Relaxed crystal structures

Ti5W2B10C2 (R-3m), relaxed in r2SCAN:
{"group": "R-3m", "cell": {"a": 3.032, "c": 63.525}, "sites": [["Ti", "3a", 0, 0, 0], ["Ti", "6c", 0, 0, 0.4237], ["Ti", "6c", 0, 0, 0.4746], ["W", "6c", 0, 0, 0.3732], ["C", "6c", 0, 0, 0.6865], ["B", "6c", 0, 0, 0.0664], ["B", "6c", 0, 0, 0.7323], ["B", "6c", 0, 0, 0.1162], ["B", "6c", 0, 0, 0.7826], ["B", "6c", 0, 0, 0.1667]]}

Ti5Ta2B10N2 (R-3m), relaxed in r2SCAN:
{"group": "R-3m", "cell": {"a": 3.038, "c": 63.568}, "sites": [["Ti", "3a", 0, 0, 0], ["Ta", "6c", 0, 0, 0.4233], ["Ti", "6c", 0, 0, 0.4746], ["Ti", "6c", 0, 0, 0.3718], ["N", "6c", 0, 0, 0.6851], ["B", "6c", 0, 0, 0.0633], ["B", "6c", 0, 0, 0.7304], ["B", "6c", 0, 0, 0.1165], ["B", "6c", 0, 0, 0.783], ["B", "6c", 0, 0, 0.1667]]}
